Relaxed crystal structures

Mg3TiCo4Ge4 (Pm), relaxed in r2SCAN:
{"group": "Pm", "cell": {"a": 6.416, "b": 3.979, "c": 6.804, "beta": 89.18}, "sites": [["Ti", "1a", 0.005, 0, 0.685], ["Mg", "1b", 0.5175, 0.5, 0.1617], ["Mg", "1b", 0.0183, 0.5, 0.2912], ["Mg", "1a", 0.5166, 0, 0.7905], ["Co", "1a", 0.1671, 0, 0.0256], ["Co", "1b", 0.3687, 0.5, 0.53], ["Co", "1b", 0.8764, 0.5, 0.9153], ["Co", "1a", 0.67, 0, 0.4284], ["Ge", "1a", 0.8056, 0, 0.0936], ["Ge", "1b", 0.7313, 0.5, 0.5959], ["Ge", "1b", 0.2323, 0.5, 0.8531], ["Ge", "1a", 0.3027, 0, 0.3638]]}

Mg2FeCoSi2 (Pmc21), relaxed in r2SCAN:
{"group": "Pmc2_1", "cell": {"a": 3.907, "b": 6.784, "c": 6.448}, "sites": [["Mg", "2a", 0, 0.436, 0.9941], ["Fe", "2a", 0, 0.8116, 0.1525], ["Si", "2a", 0, 0.8545, 0.795], ["Mg", "2b", 0.5, 0.0763, -0.004], ["Co", "2b", 0.5, 0.6962, 0.8605], ["Si", "2b", 0.5, 0.6149, 0.2051]]}

MgCoSi (Cmcm), relaxed in r2SCAN:
{"group": "Cmcm", "cell": {"a": 4.977, "b": 8.163, "c": 7.801}, "sites": [["Mg", "8f", 0, 0.3364, 0.0691], ["Co", "8g", 0.2501, 0.0759, 0.25], ["Si", "4a", 0, 0, 0], ["Si", "4c", 0, 0.8126, 0.25]]}

MgCoSi (P4122), relaxed in r2SCAN:
{"group": "P4_122", "cell": {"a": 4.743, "c": 7.134}, "sites": [["Mg", "4c", 0.2397, 0.2397, 0.375], ["Co", "4a", 0, 0.2687, 0], ["Si", "4b", 0.5, 0.2278, 0]]}

MgNiSi (Cmcm), relaxed in PBEsol:
{"group": "Cmcm", "cell": {"a": 5.001, "b": 8.157, "c": 7.824}, "sites": [["Mg", "8f", 0, 0.3372, 0.068], ["Ni", "8g", 0.2461, 0.0773, 0.25], ["Si", "4a", 0, 0, 0], ["Si", "4c", 0, 0.8135, 0.25]]}

Mg4CoNi3Si4 (Pm), relaxed in r2SCAN:
{"group": "Pm", "cell": {"a": 5.008, "b": 7.816, "c": 4.796, "beta": 122.06}, "sites": [["Mg", "2c", 0.337, 0.18, 0.674], ["Mg", "2c", 0.6602, 0.3169, 0.3252], ["Co", "1a", 0.3169, 0, 0.1491], ["Ni", "1a", 0.8266, 0, 0.153], ["Ni", "1b", 0.6779, 0.5, 0.8484], ["Ni", "1b", 0.1666, 0.5, 0.8459], ["Si", "2c", 0.0056, 0.2475, 0.0045], ["Si", "1a", 0.8071, 0, 0.6219], ["Si", "1b", 0.1836, 0.5, 0.3744]]}

Mg4CoNi3Si4 (Pm), relaxed in r2SCAN:
{"group": "Pm", "cell": {"a": 6.367, "b": 3.938, "c": 6.681, "beta": 89.95}, "sites": [["Mg", "1a", 0.996, 0, 0.685], ["Mg", "1b", 0.5047, 0.5, 0.1861], ["Mg", "1b", 0.0057, 0.5, 0.317], ["Mg", "1a", 0.4918, 0, 0.8177], ["Co", "1a", 0.1469, 0, 0.0551], ["Ni", "1b", 0.3467, 0.5, 0.5571], ["Ni", "1b", 0.8484, 0.5, 0.9478], ["Ni", "1a", 0.6473, 0, 0.4466], ["Si", "1a", 0.7986, 0, 0.1238], ["Si", "1b", 0.7016, 0.5, 0.622], ["Si", "1b", 0.2034, 0.5, 0.8885], ["Si", "1a", 0.2933, 0, 0.3742]]}

Mg4CoNi3Si4 (P-42m), relaxed in r2SCAN:
{"group": "P-42m", "cell": {"a": 5.451, "c": 5.995}, "sites": [["Mg", "4n", 0.251, 0.251, 0.6737], ["Co", "1a", 0, 0, 0], ["Ni", "1d", 0.5, 0.5, 0], ["Ni", "2e", 0.5, 0, 0], ["Si", "4n", 0.2482, 0.2482, 0.2121]]}
